Relaxed point defects in S2In2BiAs (P3m1)

Each is one defect in a periodic cell, named by the atoms that it adds and removes. Nearby atoms may have rearranged, and its site needn't be the most stable one. Unless it was free, the lattice is the bulk crystal's, which may come from another functional.

One Bi vacancy (As9Bi8In18S18, charge +1), relaxed in r2SCAN+rVV10:
53
Lattice="11.8031 0 0 5.9015 10.2218 0 0 0 12.5566" pbc="T T T"
S 1.955 3.323 0.009
S 5.882 3.329 0.013
S 9.833 3.331 0.011
S 3.92 6.767 0.003
S 11.788 6.772 0.012
S 5.903 10.184 0.013
S 9.81 10.175 0.029
S 13.751 10.163 0.01
In 7.856 2.21 1.14
In 5.895 5.623 1.097
In 9.818 5.622 1.106
In 13.756 5.607 1.112
In 11.783 9.041 1.14
In 15.728 9.041 1.123
In 3.916 2.216 1.173
In 11.794 2.217 1.17
In 7.851 9.04 1.168
In 5.902 5.626 3.898
In 9.833 5.63 3.908
In 13.77 5.607 3.913
In 11.798 9.063 3.946
In 15.743 9.064 3.926
In 3.924 2.228 3.982
In 7.87 2.235 3.955
In 11.811 2.223 3.978
In 7.868 9.046 3.97
S 3.934 6.775 5.05
S 5.902 3.38 5.117
S 9.841 3.381 5.117
S 7.866 6.753 5.078
S 11.809 6.77 5.072
S 5.9 10.173 5.131
S 9.837 10.18 5.142
S 13.78 10.186 5.126
S 1.963 3.371 5.155
Bi 5.847 1.081 8.044
Bi 9.958 1.088 8.104
Bi 5.931 7.785 8.123
Bi 9.84 7.765 8.074
Bi 7.868 4.451 8.199
Bi 3.902 4.635 8.227
Bi 11.845 4.645 8.209
Bi 13.792 7.91 8.186
As 1.977 1.354 8.332
As 7.885 2.115 9.643
As 3.815 2.167 9.63
As 11.654 9.066 9.633
As 11.993 2.217 9.657
As 15.9 9.056 9.684
As 5.963 5.649 9.808
As 9.794 5.65 9.78
As 13.775 5.72 9.844
S 7.862 6.79 12.549

One In vacancy (As9Bi9In17S18, charge -1), relaxed in r2SCAN+rVV10:
53
Lattice="11.8031 0 0 5.9015 10.2218 0 0 0 12.5566" pbc="T T T"
S 3.912 0.058 0.013
S 5.725 3.387 0.007
S 11.842 6.756 0.013
S 11.701 0.161 0.312
S 9.928 3.208 0.361
S 13.438 3.21 0.776
In 9.789 5.656 1.03
In 7.834 9.035 1.004
In 15.616 8.994 1.012
In 7.715 2.207 1.051
In 5.854 5.651 1.132
In 11.754 9.051 1.1
In 3.9 2.213 1.372
In 13.713 5.677 1.359
In 11.531 2.088 2.156
In 7.91 2.26 3.824
In 9.89 5.734 3.81
In 7.961 9.098 3.786
In 15.749 9.134 3.792
In 11.844 9.103 3.915
In 5.966 5.713 3.954
In 13.869 5.695 4.14
In 3.992 2.333 4.153
S 11.865 0.422 4.272
S 10.204 3.248 4.318
S 7.929 0.028 5.069
S 7.937 6.861 5.071
S 11.8 6.857 5.12
S 4.087 6.977 5.145
S 9.871 10.183 5.128
S 6.095 3.461 5.16
S 2.115 3.496 5.255
Bi 3.98 4.595 7.966
Bi 1.946 1.123 8.052
Bi 9.844 1.147 8.135
Bi 7.948 4.545 8.128
Bi 11.768 4.542 8.067
Bi 5.934 8.049 8.13
Bi 5.902 1.095 8.205
Bi 13.735 7.975 8.216
Bi 9.789 7.918 8.299
As 11.831 2.289 9.644
As 3.873 2.365 9.573
As 13.799 5.587 9.597
As 5.937 5.719 9.584
As 7.881 2.295 9.697
As 15.753 9.103 9.708
As 9.875 5.594 9.78
As 11.771 9.074 9.804
As 7.828 9.183 9.764
S 7.791 6.747 12.447
S 13.674 10.174 12.444
S 15.638 6.666 12.546

One In vacancy (As9Bi9In17S18, charge -3), loosely relaxed in r2SCAN+rVV10:
53
Lattice="11.8031 0 0 5.9015 10.2218 0 0 0 12.5566" pbc="T T T"
S 3.909 -0.001 0.008
S 5.903 3.375 0.023
S 9.84 3.382 0
S 7.882 6.821 0.036
S 11.79 6.774 0.015
S 15.711 6.808 0.029
S 13.768 10.212 0.016
In 3.874 2.295 1.132
In 7.919 2.287 1.142
In 9.824 5.592 1.147
In 13.76 5.602 1.148
In 5.897 5.668 1.105
In 7.796 9.119 1.142
In 11.781 9.064 1.081
In 15.782 9.103 1.14
In 11.796 2.266 1.778
In 3.849 2.35 3.938
In 7.997 2.353 3.945
In 9.862 5.576 3.948
In 5.92 5.702 3.912
In 11.82 9.097 3.87
In 7.786 9.165 3.947
In 15.871 9.172 3.943
In 13.789 5.575 3.953
S 3.962 0.021 5.019
S 7.889 0.02 5.013
S 5.923 3.424 5.019
S 7.898 6.839 5.017
S 11.829 6.843 5.027
S 15.753 6.85 5.019
S 2.066 3.467 5.199
S 9.793 3.468 5.195
S 5.928 10.163 5.202
Bi 1.961 1.13 8
Bi 9.827 1.132 7.986
Bi 11.792 4.551 8.017
Bi 5.892 1.127 8.081
Bi 3.962 4.568 8.125
Bi 7.806 4.578 8.132
Bi 5.893 7.88 8.14
Bi 9.813 7.935 8.096
Bi 13.757 7.946 8.083
As 11.791 2.264 9.549
As 3.91 2.257 9.612
As 7.88 2.251 9.602
As 9.839 5.657 9.63
As 13.745 5.673 9.627
As 7.854 9.112 9.621
As 11.787 9.079 9.639
As 15.717 9.116 9.605
As 5.883 5.668 9.782
S 11.786 0.011 12.555
S 13.755 3.394 12.551

One As vacancy (As8Bi9In18S18, charge +1), relaxed in r2SCAN+rVV10:
53
Lattice="11.8031 0 0 5.9015 10.2218 0 0 0 12.5566" pbc="T T T"
S 13.749 3.397 0.019
S 9.834 10.212 0.013
S 13.747 10.208 0.007
In 3.918 2.261 1.128
In 7.866 2.268 1.107
In 5.886 5.671 1.098
In 9.836 5.669 1.119
In 13.751 5.678 1.121
In 7.852 9.082 1.102
In 11.79 9.054 1.135
In 15.733 9.083 1.098
In 11.789 2.266 1.156
In 3.946 2.28 3.932
In 7.869 2.28 3.914
In 5.904 5.685 3.911
In 9.843 5.685 3.928
In 13.777 5.695 3.928
In 7.869 9.084 3.91
In 15.741 9.087 3.907
In 11.804 2.273 3.952
In 11.798 9.069 3.953
S 3.926 0.007 5.107
S 7.877 0.008 5.086
S 5.914 3.421 5.095
S 9.833 3.42 5.1
S 13.779 3.428 5.098
S 3.944 6.827 5.094
S 7.874 6.82 5.087
S 11.808 6.794 5.149
S 5.906 10.215 5.09
Bi 1.929 1.144 8.08
Bi 9.877 1.147 8.08
Bi 11.808 4.429 8.058
Bi 3.975 4.547 8.079
Bi 7.86 4.553 8.106
Bi 5.915 7.936 8.142
Bi 9.877 8.001 8.107
Bi 13.755 7.996 8.148
Bi 5.9 1.124 8.158
As 9.904 5.645 9.578
As 13.739 5.588 9.591
As 3.835 2.311 9.661
As 7.98 2.293 9.672
As 5.91 5.67 9.699
As 7.873 9.144 9.663
As 11.81 9.101 9.728
As 15.794 9.159 9.694
S 11.796 0.018 12.539
S 9.845 3.4 12.549
S 7.87 6.8 12.547
S 11.792 6.798 12.535
S 15.715 6.805 12.537
S 5.885 3.39 12.553

One As vacancy (As8Bi9In18S18, charge -1), loosely relaxed in r2SCAN+rVV10:
53
Lattice="11.8031 0 0 5.9015 10.2218 0 0 0 12.5566" pbc="T T T"
S 9.865 3.396 0.004
S 13.741 3.395 0.051
In 11.793 9.148 1.028
In 3.923 2.246 1.136
In 7.873 2.269 1.099
In 5.885 5.662 1.091
In 9.837 5.677 1.106
In 13.742 5.693 1.118
In 7.845 9.097 1.089
In 15.736 9.102 1.086
In 11.789 2.256 1.201
In 11.812 9.096 3.819
In 3.954 2.257 3.94
In 7.884 2.283 3.903
In 5.904 5.67 3.9
In 9.856 5.69 3.902
In 13.776 5.696 3.91
In 7.894 9.089 3.894
In 15.741 9.097 3.896
In 11.82 2.28 3.998
S 7.866 0.009 5.041
S 2.004 3.428 5.112
S 5.924 3.41 5.088
S 9.835 3.434 5.108
S 3.949 6.831 5.065
S 7.875 6.817 5.052
S 11.813 6.851 5.061
S 5.925 10.191 5.092
S 9.859 10.202 5.077
Bi 11.767 4.753 7.964
Bi 1.751 1.125 8.067
Bi 10.045 1.153 8.075
Bi 5.871 1.081 8.196
Bi 3.927 4.536 8.159
Bi 7.889 4.554 8.176
Bi 5.913 7.867 8.174
Bi 9.88 7.887 8.242
Bi 13.736 7.898 8.247
As 3.75 2.249 9.638
As 8.035 2.241 9.627
As 7.835 9.14 9.629
As 9.878 5.602 9.744
As 13.738 5.58 9.713
As 15.829 9.169 9.666
As 5.906 5.61 9.755
As 11.808 9.083 9.8
S 3.876 0.021 12.49
S 7.903 0.029 12.484
S 11.795 0.034 12.528
S 5.881 3.379 12.54
S 7.86 6.808 12.55
S 11.789 6.818 12.534
S 15.72 6.811 12.544

One As vacancy (As8Bi9In18S18, charge -3), relaxed in r2SCAN+rVV10:
53
Lattice="11.8031 0 0 5.9015 10.2218 0 0 0 12.5566" pbc="T T T"
S 5.83 3.483 0.021
S 11.73 0.337 0.139
S 7.784 7.018 0.104
S 11.759 7.01 0.105
S 15.698 6.979 0.13
In 7.889 2.392 1.006
In 3.816 2.361 1.125
In 5.866 5.762 1.142
In 9.792 5.81 1.135
In 11.645 2.868 1.248
In 13.684 5.83 1.216
In 7.721 9.331 1.24
In 15.755 9.295 1.216
In 11.725 9.421 1.225
In 8.006 2.218 3.809
In 12.284 1.884 3.887
In 3.964 2.186 3.907
In 9.985 5.47 3.935
In 5.941 5.641 3.942
In 13.72 5.625 4.016
In 11.877 8.756 3.996
In 7.861 9.047 4.026
In 15.802 9.092 4.03
S 7.885 0.027 5.05
S 10.026 3.184 4.996
S 6.016 3.335 4.993
S 7.968 6.67 5.079
S 3.95 6.78 5.088
S 9.892 10.169 5.083
S 2.188 3.435 5.248
S 11.796 6.391 5.539
S 5.919 9.883 5.471
Bi 11.755 4.459 7.737
Bi 9.811 7.984 7.973
Bi 13.769 7.997 8
Bi 9.996 1.039 8.052
Bi 1.716 1.071 8.083
Bi 5.834 1.098 8.114
Bi 3.983 4.43 8.079
Bi 7.833 4.443 8.056
Bi 5.92 7.733 8.095
As 9.898 5.635 9.403
As 13.67 5.609 9.375
As 3.729 2.205 9.649
As 8.004 2.182 9.618
As 7.838 9.013 9.591
As 11.784 9.026 9.609
As 15.796 9.006 9.613
As 5.925 5.509 9.75
S 9.586 3.707 12.28
S 3.742 0.125 12.508
S 7.926 0.092 12.503
S 13.818 3.646 12.506

One S vacancy (As9Bi9In18S17, charge -2), relaxed in r2SCAN+rVV10:
53
Lattice="11.8031 0 0 5.9015 10.2218 0 0 0 12.5566" pbc="T T T"
S 5.803 3.234 0.049
S 3.9 6.75 0.005
S 11.791 6.729 0.035
S 13.895 10.164 0.043
S 13.641 3.289 0.084
S 9.678 10.131 0.052
In 7.398 8.951 0.763
In 16.317 9.264 0.861
In 11.58 1.903 1.031
In 5.856 5.564 1.046
In 11.806 9.064 1.021
In 7.866 2.217 1.128
In 13.773 5.586 1.136
In 3.789 2.164 1.186
In 9.873 5.563 1.221
In 7.822 9.22 3.659
In 15.875 9.204 3.7
In 11.828 9.12 3.828
In 7.895 2.314 3.943
In 11.8 2.498 3.87
In 5.907 5.707 3.858
In 13.817 5.688 3.945
In 3.92 2.297 3.986
In 9.83 5.689 4.001
S 11.85 0.126 5.045
S 7.842 6.937 4.982
S 15.787 6.93 4.999
S 9.862 10.201 5.027
S 13.833 10.209 4.981
S 5.914 3.445 5.105
S 11.834 6.875 5.074
S 2.053 3.488 5.243
S 9.752 3.474 5.254
Bi 1.984 1.114 8.102
Bi 5.909 1.109 8.128
Bi 9.839 1.112 8.096
Bi 3.956 4.626 8.123
Bi 7.864 4.624 8.146
Bi 11.807 4.615 8.138
Bi 5.897 7.971 8.236
Bi 9.807 7.987 8.321
Bi 13.776 7.987 8.326
As 3.937 2.319 9.623
As 7.877 2.303 9.624
As 11.808 2.282 9.611
As 9.849 5.646 9.767
As 13.788 5.638 9.759
As 5.905 5.679 9.765
As 7.804 9.171 9.816
As 11.788 9.159 9.829
As 15.777 9.168 9.804
S 9.75 3.418 12.538
S 7.918 6.558 12.549

One S vacancy (As9Bi9In18S17, charge -4), relaxed in r2SCAN+rVV10:
53
Lattice="11.8031 0 0 5.9015 10.2218 0 0 0 12.5566" pbc="T T T"
S 11.81 6.758 0.035
S 5.878 3.349 0.052
S 13.636 3.229 0.233
S 5.882 10.044 0.199
S 9.986 3.245 0.258
In 7.883 2.179 1.113
In 9.783 5.613 1.093
In 13.787 5.566 1.126
In 5.891 5.669 1.07
In 11.793 9.099 1.067
In 3.9 2.178 1.186
In 15.582 8.899 1.227
In 7.946 8.879 1.302
In 11.818 1.906 1.821
In 7.942 2.312 3.912
In 13.846 5.709 3.915
In 5.927 5.822 3.893
In 9.756 5.807 3.874
In 11.846 9.198 3.875
In 3.939 2.277 3.991
In 16.087 9.352 4.035
In 7.562 9.446 4.134
In 11.791 1.543 4.913
S 5.949 3.509 4.991
S 9.793 3.577 4.995
S 11.826 6.887 4.974
S 7.872 0.067 5.086
S 2.115 3.538 5.143
S 7.858 6.937 5.093
S 15.764 6.886 5.089
S 4.111 0.067 5.211
Bi 11.79 4.544 7.937
Bi 3.96 4.592 7.904
Bi 5.887 8.085 7.904
Bi 1.951 1.189 7.956
Bi 9.799 1.204 8.05
Bi 7.879 4.56 7.983
Bi 9.825 7.971 8.007
Bi 13.749 7.992 7.982
Bi 5.912 1.206 8.086
As 5.905 5.805 9.44
As 3.904 2.376 9.544
As 9.849 5.678 9.538
As 13.776 5.678 9.474
As 7.844 9.141 9.524
As 15.728 9.105 9.546
As 11.812 2.309 9.558
As 11.795 9.105 9.565
As 7.858 2.376 9.666
S 3.9 6.63 12.414
S 7.855 6.652 12.387
S 13.718 10.209 12.412
S 9.822 10.202 12.505

One S vacancy (As9Bi9In18S17, charge -1, atomic moments summing to 0.6 μB), relaxed in r2SCAN+rVV10:
53
Lattice="11.8031 0 0 5.9015 10.2218 0 0 0 12.5566" pbc="T T T"
S 13.682 3.317 0.034
S 3.937 6.816 0.011
S 9.714 10.168 0.047
S 13.884 10.189 0.025
In 7.467 9.06 0.836
In 16.208 9.272 0.911
In 11.657 1.958 0.99
In 11.816 9.073 1.037
In 7.855 2.244 1.108
In 5.88 5.599 1.053
In 9.854 5.608 1.135
In 13.768 5.629 1.098
In 3.847 2.214 1.15
In 7.822 9.148 3.72
In 15.832 9.152 3.747
In 11.798 2.351 3.849
In 11.823 9.089 3.844
In 7.876 2.288 3.917
In 5.91 5.675 3.863
In 9.835 5.674 3.929
In 13.79 5.676 3.909
In 3.923 2.283 3.951
S 7.857 6.879 4.992
S 15.769 6.879 4.993
S 9.841 10.19 5.009
S 13.816 10.202 4.996
S 0.033 0.052 5.061
S 1.995 3.444 5.148
S 5.908 3.421 5.099
S 9.799 3.435 5.143
S 11.815 6.837 5.063
Bi 5.9 1.108 8.13
Bi 9.848 1.128 8.126
Bi 3.947 4.621 8.129
Bi 1.977 1.121 8.169
Bi 7.881 4.617 8.16
Bi 11.81 4.588 8.224
Bi 5.906 7.989 8.251
Bi 13.761 7.987 8.33
Bi 9.786 7.991 8.401
As 3.952 2.326 9.646
As 7.866 2.297 9.632
As 11.802 2.258 9.699
As 5.906 5.682 9.748
As 9.833 5.638 9.821
As 13.807 5.653 9.786
As 15.764 9.166 9.8
As 7.78 9.183 9.882
As 11.793 9.175 9.851
S 9.777 3.393 12.513
S 7.885 6.668 12.52
S 11.797 6.769 12.54
S 5.832 3.295 12.553

One S vacancy (As9Bi9In18S17, charge -3, atomic moments summing to 0.6 μB), relaxed in r2SCAN+rVV10:
53
Lattice="11.8031 0 0 5.9015 10.2218 0 0 0 12.5566" pbc="T T T"
S 7.905 6.614 0.001
S 9.788 10.186 0.024
S 5.831 3.311 0.11
S 13.694 3.319 0.077
S 9.785 3.383 0.057
S 11.776 6.743 0.117
In 16.196 9.293 0.498
In 7.381 9.137 0.641
In 11.686 1.816 1.015
In 5.866 5.646 1.094
In 11.755 9.071 1.139
In 3.829 2.186 1.192
In 7.864 2.223 1.167
In 9.818 5.573 1.235
In 13.761 5.571 1.186
In 15.886 9.194 3.519
In 7.893 9.162 3.617
In 11.823 2.487 3.856
In 5.912 5.725 3.902
In 11.828 9.113 3.935
In 3.931 2.27 4.007
In 7.899 2.27 3.98
In 9.813 5.642 4.026
In 13.826 5.665 3.988
S 0.054 0.089 4.96
S 15.779 6.948 5.001
S 13.867 10.178 5.014
S 5.923 3.445 5.115
S 11.826 6.833 5.117
S 7.849 6.894 5.059
S 9.881 10.218 5.128
S 9.759 3.424 5.286
S 2.08 3.465 5.283
Bi 1.971 1.11 8.102
Bi 5.918 1.113 8.115
Bi 9.842 1.098 8.134
Bi 3.96 4.631 8.086
Bi 7.873 4.627 8.119
Bi 11.799 4.589 8.111
Bi 5.876 7.993 8.279
Bi 9.794 7.976 8.277
Bi 13.772 7.99 8.269
As 3.937 2.33 9.598
As 7.872 2.325 9.626
As 11.811 2.283 9.635
As 9.856 5.647 9.743
As 13.779 5.643 9.709
As 5.912 5.667 9.755
As 11.782 9.135 9.786
As 7.824 9.169 9.827
As 15.737 9.154 9.855
S 3.868 6.669 12.54
S 7.772 0.008 12.551

One interstitial Bi atom (As9Bi10In18S18, charge +1), relaxed in r2SCAN+rVV10:
55
Lattice="11.8031 0 0 5.9015 10.2218 0 0 0 12.5566" pbc="T T T"
S 9.895 3.419 0.04
S 5.932 10.192 0.125
S 13.824 10.199 0.163
S 4.048 6.72 0.264
In 3.991 2.264 1.088
In 9.91 5.728 1.085
In 7.96 9.01 1.103
In 11.775 9.016 1.089
In 7.917 2.311 1.18
In 11.868 2.3 1.166
In 6.063 5.587 1.235
In 13.786 5.619 1.186
In 15.791 9.021 1.294
In 4.016 2.304 3.899
In 7.939 2.324 3.947
In 11.897 2.309 3.944
In 9.917 5.75 3.89
In 7.973 9.071 3.901
In 11.86 9.093 3.872
In 6.025 5.666 4.018
In 13.822 5.683 3.979
In 15.82 9.092 4.045
S 4.015 0.029 5.035
S 0.133 0.026 5.075
S 7.902 0.039 5.056
S 2.062 3.407 5.133
S 9.922 3.475 5.062
S 4.016 6.8 5.133
S 11.87 6.883 5.108
S 5.968 3.389 5.156
S 7.969 6.853 5.161
Bi 9.904 1.153 7.499
Bi 11.788 4.738 7.757
Bi 3.979 4.529 7.949
Bi 7.947 4.664 7.879
Bi 2.061 1.037 7.992
Bi 5.763 1.021 7.952
Bi 13.693 8.036 8.08
Bi 9.705 8.024 8.204
Bi 5.729 8.038 8.273
As 11.799 2.418 9.142
As 7.879 2.238 9.16
As 13.753 5.631 9.433
As 5.99 5.572 9.522
As 3.931 2.311 9.559
As 9.895 5.633 9.55
As 11.736 9.122 9.684
As 7.738 9.177 9.771
As 15.489 8.126 10.105
Bi 9.835 0.627 10.453
S 2.01 3.392 12.533
S 5.979 3.387 12.536
S 7.907 6.768 12.501
S 11.908 6.778 12.484
S 9.864 10.213 12.513

One interstitial Bi atom (As9Bi10In18S18, charge +3), relaxed in r2SCAN+rVV10:
55
Lattice="11.8031 0 0 5.9015 10.2218 0 0 0 12.5566" pbc="T T T"
S 7.874 0.004 0.017
S 5.892 3.396 0.019
S 9.848 3.389 0.012
S 7.864 6.827 0.008
S 0.024 0.016 0.19
S 3.909 0.022 0.197
S 1.973 3.415 0.248
In 5.905 5.671 1.147
In 9.828 5.668 1.134
In 7.869 2.277 1.155
In 13.778 5.788 1.17
In 11.862 9.046 1.156
In 15.681 9.038 1.158
In 4.018 2.323 1.317
In 11.722 2.32 1.307
In 7.865 8.992 1.298
In 7.897 2.305 3.97
In 5.94 5.675 3.97
In 9.857 5.685 3.953
In 13.797 5.728 3.959
In 11.856 9.086 3.961
In 15.766 9.079 3.958
In 4.003 2.297 4.074
In 11.788 2.315 4.063
In 7.907 9.055 4.054
S 0.022 0.009 5.149
S 7.915 0.018 5.12
S 13.799 3.463 5.149
S 11.829 6.828 5.131
S 5.958 3.433 5.212
S 9.835 3.45 5.202
S 3.968 6.828 5.153
S 7.903 6.796 5.182
S 9.896 10.213 5.161
Bi 1.987 1.149 7.476
Bi 9.669 0.996 7.994
Bi 3.859 4.75 7.964
Bi 11.766 4.714 8.01
Bi 5.702 7.903 8.023
Bi 6.003 0.945 8.056
Bi 7.823 4.513 8.08
Bi 9.957 7.839 8.092
Bi 13.71 7.954 8.262
As 11.81 2.23 9.146
As 3.927 2.309 9.199
As 7.828 9.144 9.18
As 7.843 2.239 9.638
As 5.848 5.674 9.623
As 9.778 5.612 9.696
As 13.737 5.608 9.703
As 15.716 9.098 9.729
As 11.724 9.069 9.804
Bi 1.975 1.162 10.825
S 3.949 6.806 12.539
S 11.798 6.804 12.549

One interstitial Bi atom (As9Bi10In18S18, charge +5), loosely relaxed in r2SCAN+rVV10:
55
Lattice="11.8031 0 0 5.9015 10.2218 0 0 0 12.5566" pbc="T T T"
S 7.84 6.769 0.074
S 5.905 3.392 0.314
In 11.817 2.332 1.038
In 7.934 9.139 1.033
In 11.811 9.115 1.032
In 15.72 9.111 0.979
In 13.748 5.659 1.078
In 3.802 2.189 1.182
In 8.011 2.182 1.186
In 9.907 5.66 1.155
In 5.88 5.745 1.345
In 15.717 9.143 3.749
In 8 9.152 3.803
In 11.831 2.468 3.86
In 13.802 5.75 3.888
In 11.845 9.164 3.859
In 3.949 2.322 3.968
In 7.939 2.302 3.976
In 9.867 5.719 3.973
In 5.938 5.762 4.081
S 11.848 0.086 4.757
S 7.934 0.018 5.071
S 3.988 0.056 5.106
S 5.949 3.449 5.105
S 11.849 6.897 5.076
S 7.929 6.955 5.126
S 15.738 6.951 5.073
S 9.872 3.465 5.183
S 13.825 3.526 5.165
Bi 5.859 8.716 7.402
Bi 3.769 4.68 7.667
Bi 9.947 8.124 7.814
Bi 6.013 1.229 7.854
Bi 13.746 8.014 7.909
Bi 7.639 4.984 7.962
Bi 1.511 1.363 8.109
Bi 11.633 4.57 8.108
Bi 10.049 1.103 8.169
As 4.015 2.493 9.316
As 7.898 9.151 9.356
As 13.82 5.747 9.464
As 9.716 6.013 9.549
As 11.852 9.242 9.507
As 7.637 2.77 9.584
As 15.776 8.96 9.564
As 11.654 2.459 9.935
Bi 6.137 7.113 10.266
As 5.674 3.987 10.422
S 3.962 0.039 12.421
S 7.866 0.038 12.417
S 0.037 0.024 12.506
S 2.004 3.418 12.469
S 9.817 3.443 12.511
S 3.996 6.762 12.547
S 11.806 6.816 12.499

One interstitial Bi atom (As9Bi10In18S18, charge -1), relaxed in r2SCAN+rVV10:
55
Lattice="11.8031 0 0 5.9015 10.2218 0 0 0 12.5566" pbc="T T T"
S 3.948 0.013 0.123
S 6.008 3.436 0.085
S 11.831 6.748 0.106
S 13.783 10.204 0.128
S 15.708 6.786 0.189
S 7.903 6.975 0.219
In 3.921 2.366 1.087
In 9.819 5.61 1.125
In 7.946 2.289 1.188
In 13.734 5.428 1.182
In 5.96 5.719 1.177
In 11.799 9.038 1.187
In 15.814 9.097 1.163
In 7.69 9.46 1.238
Bi 12.621 2.404 2.086
In 3.965 2.349 3.924
In 7.957 2.296 3.997
In 5.984 5.643 3.978
In 9.896 5.569 3.953
In 13.853 5.601 3.989
In 7.837 9.051 4.006
In 11.83 9.063 3.972
In 15.874 9.063 3.988
In 11.752 2.144 4.667
S 3.955 0.037 5.066
S 11.843 6.778 5.116
S 13.845 10.203 5.087
S 5.996 3.395 5.18
S 4.023 6.795 5.152
S 7.959 6.758 5.154
S 2.125 3.436 5.405
S 9.731 3.468 5.444
S 5.936 9.961 5.517
Bi 5.942 1.09 8.003
Bi 13.788 7.944 7.996
Bi 2.09 0.972 8.109
Bi 9.782 1.031 8.077
Bi 11.809 4.678 8.058
Bi 9.86 7.938 8.065
Bi 3.988 4.512 8.2
Bi 7.821 4.543 8.248
Bi 5.927 7.787 8.261
As 11.844 2.277 9.37
As 4.019 2.164 9.642
As 13.78 5.735 9.632
As 11.844 9.068 9.583
As 7.864 2.172 9.655
As 9.862 5.707 9.684
As 7.918 8.99 9.73
As 15.706 9.019 9.661
As 5.885 5.582 9.913
In 11.678 2.219 12.021
S 2.398 3.614 12.026
S 5.816 9.789 12.106
S 9.463 3.579 12.209

One interstitial Bi atom (As9Bi10In18S18, charge -3), loosely relaxed in r2SCAN+rVV10:
55
Lattice="11.8031 0 0 5.9015 10.2218 0 0 0 12.5566" pbc="T T T"
S 7.769 6.841 0.007
S 3.894 0.007 0.126
S 15.689 6.805 0.1
S 13.761 10.215 0.149
S 5.865 3.372 0.243
S 11.763 6.816 0.228
In 7.67 9.187 1.106
In 3.742 2.308 1.201
In 7.99 2.312 1.19
In 5.864 5.718 1.213
In 9.667 5.668 1.222
In 15.847 9.147 1.166
In 13.774 5.661 1.285
In 11.766 9.115 1.265
Bi 11.771 1.254 2.261
In 7.874 8.864 3.948
In 3.815 2.287 3.996
In 8.066 2.27 3.984
In 11.817 3.395 3.994
In 5.976 5.635 4.042
In 10.003 5.584 4.048
In 15.865 8.871 4.003
In 11.845 9.18 4.044
In 13.783 5.68 4.105
S 5.941 3.297 5.042
S 3.902 0.008 5.12
S 13.893 10.209 5.111
S 5.98 9.906 5.241
S 7.981 6.635 5.271
S 4.01 6.662 5.344
S 11.881 6.997 5.294
S 2.169 3.474 5.495
S 9.686 3.342 5.551
Bi 13.8 7.936 7.921
Bi 9.844 0.996 8.027
Bi 5.905 1.095 8.039
Bi 11.791 4.604 8.022
Bi 9.863 7.92 7.97
Bi 2.028 0.991 8.059
Bi 3.992 4.438 8.196
Bi 7.81 4.481 8.194
Bi 5.919 7.77 8.162
As 11.828 2.259 9.444
As 11.847 9.011 9.527
As 7.902 2.121 9.627
As 9.839 5.696 9.602
As 13.766 5.728 9.556
As 7.912 8.968 9.634
As 15.741 8.978 9.635
As 3.947 2.114 9.689
As 5.895 5.564 9.857
S 5.803 9.669 11.872
In 11.728 2.202 12.177
S 9.492 3.64 12.225
S 2.193 3.655 12.322

One interstitial Bi atom (As9Bi10In18S18, charge +2, atomic moments summing to 0.6 μB), relaxed in r2SCAN+rVV10:
55
Lattice="11.8031 0 0 5.9015 10.2218 0 0 0 12.5566" pbc="T T T"
S 7.873 0.016 0.032
S 9.859 3.387 0.045
S 7.872 6.838 0.036
S 5.885 3.395 0.055
S 0.035 0.019 0.181
S 3.929 0.042 0.259
S 1.985 3.422 0.269
In 9.84 5.674 1.146
In 7.87 2.283 1.178
In 5.904 5.68 1.157
In 13.773 5.791 1.177
In 11.877 9.035 1.182
In 15.695 9.046 1.155
In 11.745 2.306 1.314
In 7.862 9.013 1.31
In 4.009 2.34 1.373
In 7.89 2.314 3.991
In 5.929 5.688 3.977
In 9.866 5.694 3.965
In 13.787 5.778 3.951
In 11.871 9.089 3.982
In 15.762 9.11 3.952
In 4 2.315 4.121
In 11.802 2.32 4.075
In 7.908 9.06 4.073
S 7.919 0.031 5.146
S 3.963 6.851 5.141
S 0.024 0.011 5.169
S 5.96 3.453 5.241
S 9.838 3.453 5.205
S 13.795 3.499 5.162
S 7.899 6.787 5.184
S 11.818 6.833 5.17
S 9.902 10.213 5.177
Bi 1.974 1.116 7.445
Bi 3.866 4.779 7.939
Bi 5.681 7.839 7.924
Bi 6.007 0.937 8.033
Bi 9.664 0.991 7.959
Bi 11.752 4.672 8.005
Bi 9.923 7.821 8.032
Bi 7.813 4.487 8.07
Bi 13.692 7.938 8.268
As 11.825 2.183 9.138
As 3.912 2.306 9.132
As 7.786 9.122 9.141
As 7.85 2.213 9.623
As 5.855 5.667 9.605
As 9.763 5.606 9.662
As 13.726 5.57 9.693
As 15.75 9.076 9.661
As 11.667 9.061 9.768
Bi 2.056 1.178 10.812
S 3.956 6.811 12.542
S 11.788 6.814 12.54

One interstitial Bi atom (As9Bi10In18S18, charge +4, atomic moments summing to 0.7 μB), loosely relaxed in r2SCAN+rVV10:
55
Lattice="11.8031 0 0 5.9015 10.2218 0 0 0 12.5566" pbc="T T T"
S 7.873 6.781 0.09
S 5.926 3.405 0.297
In 11.808 2.343 1.02
In 15.722 9.101 0.994
In 7.932 9.152 1.029
In 13.767 5.679 1.095
In 11.826 9.133 1.053
In 3.846 2.219 1.179
In 8.002 2.213 1.19
In 9.918 5.665 1.166
In 5.89 5.738 1.309
In 11.796 2.455 3.823
In 15.7 9.12 3.769
In 7.986 9.161 3.797
In 13.802 5.744 3.905
In 11.835 9.17 3.882
In 3.933 2.331 3.964
In 7.935 2.312 3.978
In 9.882 5.722 3.976
In 5.934 5.767 4.051
S 11.827 0.081 4.754
S 7.925 0.026 5.089
S 3.967 0.064 5.111
S 5.938 3.461 5.097
S 13.768 3.493 5.114
S 11.853 6.902 5.09
S 15.746 6.931 5.099
S 7.931 6.958 5.101
S 9.866 3.472 5.183
Bi 5.929 8.638 7.415
Bi 5.969 1.23 7.817
Bi 3.757 4.576 7.831
Bi 9.972 8.134 7.848
Bi 13.788 7.929 7.918
Bi 1.44 1.383 7.986
Bi 7.666 5.052 7.967
Bi 10.027 1.126 8.167
Bi 11.646 4.605 8.167
As 3.955 2.297 9.408
As 7.944 9.255 9.385
As 7.609 2.782 9.503
As 15.821 8.94 9.52
As 11.921 9.252 9.471
As 13.774 5.731 9.573
As 9.711 6.035 9.58
As 11.663 2.438 9.924
Bi 6.224 7.157 10.189
As 5.556 3.958 10.252
S 3.978 0.048 12.44
S 7.878 0.052 12.439
S 0.025 0.029 12.513
S 2.017 3.433 12.486
S 9.811 3.459 12.496
S 3.993 6.767 12.537
S 11.816 6.835 12.526
